Relaxed surfaces of NdB6 (Pm-3m)

Miller indices refer to the conventional cell with roughly a = 4.1 Å. A slab's termination, or an adsorbate's site, needn't be the most stable one. Unless it was free, the lattice is the bulk crystal's, which may come from another functional.

A (111) slab (30 B and 5 Nd atoms), relaxed in r2SCAN:
35
Lattice="5.8391 0 0 2.9195 5.0568 0 0 0 26.0076" pbc="T T F"
B 5.839 0.932 7.884
B 3.727 4.591 7.884
B 7.951 4.591 7.884
Nd 2.92 1.686 8.397
B 5.839 2.369 8.66
B 4.971 3.872 8.66
B 6.707 3.872 8.66
B 4.964 2.866 10.116
B 6.715 2.866 10.116
B 5.839 4.382 10.116
Nd 0 0 10.675
B 2.92 0.668 11.09
B 2.038 2.194 11.09
B 3.801 2.194 11.09
B 2.043 1.179 12.523
B 3.796 1.179 12.523
B 2.92 2.698 12.523
Nd 5.839 3.371 13.004
B 0.877 0.506 13.485
B 4.962 0.506 13.485
B 2.92 4.045 13.485
B 5.839 1.018 14.917
B 3.801 4.548 14.917
B 7.877 4.548 14.917
Nd 2.92 1.686 15.332
B 5.839 2.36 15.892
B 4.964 3.877 15.892
B 6.715 3.877 15.892
B 4.971 2.87 17.348
B 6.707 2.87 17.348
B 5.839 4.374 17.348
Nd 0 0 17.611
B 2.92 0.753 18.123
B 2.112 2.152 18.123
B 3.727 2.152 18.123

A (110) slab (48 B and 8 Nd atoms), relaxed in r2SCAN:
56
Lattice="5.8391 0 0 0 8.2577 0 0 0 27.1981" pbc="T T F"
B 0 3.3 7.827
B 0 4.957 7.827
Nd 2.92 4.129 8.095
B 0.817 2.197 8.688
B 5.022 2.197 8.688
B 0.817 6.061 8.688
B 5.022 6.061 8.688
B 2.044 2.028 9.769
B 3.795 2.028 9.769
B 2.044 6.23 9.769
B 3.795 6.23 9.769
Nd 0 0 10.421
B 2.92 0.825 10.667
B 2.92 3.29 10.689
B 2.92 4.968 10.689
B 2.92 7.433 10.667
Nd 0 4.129 10.752
B 2.04 2.052 11.545
B 3.799 2.052 11.545
B 2.04 6.206 11.545
B 3.799 6.206 11.545
B 0.873 2.06 12.721
B 4.966 2.06 12.721
B 0.873 6.198 12.721
B 4.966 6.198 12.721
Nd 2.92 0 13.634
B 0 0.828 13.595
B 0 3.3 13.603
Nd 2.92 4.129 13.565
B 0 4.957 13.603
B 0 7.429 13.595
B 0.873 2.069 14.477
B 4.966 2.069 14.477
B 0.873 6.188 14.477
B 4.966 6.188 14.477
B 2.04 2.077 15.653
B 3.799 2.077 15.653
B 2.04 6.181 15.653
B 3.799 6.181 15.653
Nd 0 0 16.446
B 2.92 0.839 16.509
B 2.92 3.304 16.531
B 2.92 4.954 16.531
B 2.92 7.419 16.509
Nd 0 4.129 16.777
B 2.044 2.101 17.43
B 3.795 2.101 17.43
B 2.044 6.157 17.43
B 3.795 6.157 17.43
B 0.817 1.932 18.511
B 5.022 1.932 18.511
B 0.817 6.326 18.511
B 5.022 6.326 18.511
Nd 2.92 0 19.103
B 0 0.829 19.371
B 0 7.429 19.371

A (211) slab (84 B and 14 Nd atoms), relaxed in r2SCAN:
98
Lattice="7.1513 0 0 0 11.6781 0 0 0 27.3191" pbc="T T F"
Nd 0.249 0.003 8.08
B 2.868 0.81 8.431
B 2.842 5.019 8.432
B 2.842 6.66 8.426
B 2.866 10.869 8.431
B 0.307 2.801 8.463
B 0.3 8.878 8.451
B 1.813 3.787 8.807
B 1.807 7.891 8.797
B 4.202 -0.001 8.876
B 1.883 2.063 8.874
B 4.157 5.841 8.879
B 1.877 9.616 8.867
Nd 4.695 8.637 9.341
Nd 4.705 3.039 9.355
B 0.44 3.777 9.894
B 0.432 7.9 9.882
B 0.532 2.027 10.027
B 0.525 9.65 10.018
B 5.308 0.001 10.102
B 5.298 5.837 10.067
B 1.918 2.946 10.408
B 1.908 8.729 10.397
B 6.678 4.96 10.621
B 6.675 6.721 10.618
B 6.716 0.873 10.7
B 6.713 10.802 10.698
Nd 2.258 5.841 11.091
Nd 2.402 11.676 11.23
B 5.256 0.878 11.633
B 5.248 4.975 11.618
B 5.243 6.704 11.614
B 5.253 10.798 11.63
B 2.878 2.954 11.773
B 2.861 8.724 11.762
B 6.677 5.842 12.137
B 6.663 11.675 12.197
B 4.295 2.056 12.288
B 4.302 3.807 12.302
B 4.286 7.87 12.285
B 4.28 9.622 12.272
Nd 0.018 2.916 12.805
Nd 0.02 8.762 12.805
B 2.863 2.056 13.306
B 2.866 3.801 13.31
B 2.856 7.871 13.303
B 2.853 9.628 13.299
B 0.473 0.005 13.535
B 0.463 5.835 13.51
B 4.304 2.923 13.809
B 4.294 8.754 13.784
B 1.912 0.888 14.016
B 1.902 4.958 14.009
B 1.904 6.703 14.013
B 1.915 10.808 14.021
Nd 4.75 5.842 14.514
Nd 4.748 11.674 14.514
B 0.481 0.889 15.034
B 0.465 4.952 15.018
B 0.473 6.703 15.031
B 0.488 10.815 15.048
B 5.256 8.761 15.122
B 5.242 2.916 15.182
B 1.89 5.805 15.546
B 1.906 0.034 15.557
B 6.676 2.055 15.705
B 6.67 3.784 15.701
B 6.663 7.881 15.686
B 6.666 9.638 15.689
Nd 2.365 8.761 16.089
Nd 2.51 2.917 16.228
B 5.203 7.886 16.62
B 5.206 9.635 16.621
B 5.243 2.038 16.701
B 5.241 3.799 16.698
B 2.86 0.029 16.922
B 2.85 5.813 16.911
B 6.611 8.758 17.217
B 6.621 2.921 17.252
B 4.236 6.732 17.292
B 4.242 10.786 17.302
B 4.335 0.859 17.437
B 4.327 4.981 17.425
Nd 0.072 0.122 17.978
Nd 0.062 5.72 17.964
B 0.61 2.917 18.44
B 2.885 6.696 18.445
B 0.565 8.759 18.444
B 2.961 0.868 18.522
B 2.955 4.972 18.512
B 2.89 10.82 18.452
B 1.926 2.099 18.893
B 1.926 3.74 18.887
B 4.46 5.958 18.856
B 1.899 7.949 18.888
B 1.902 9.567 18.888
B 4.467 11.559 18.868
Nd 4.519 8.756 19.239
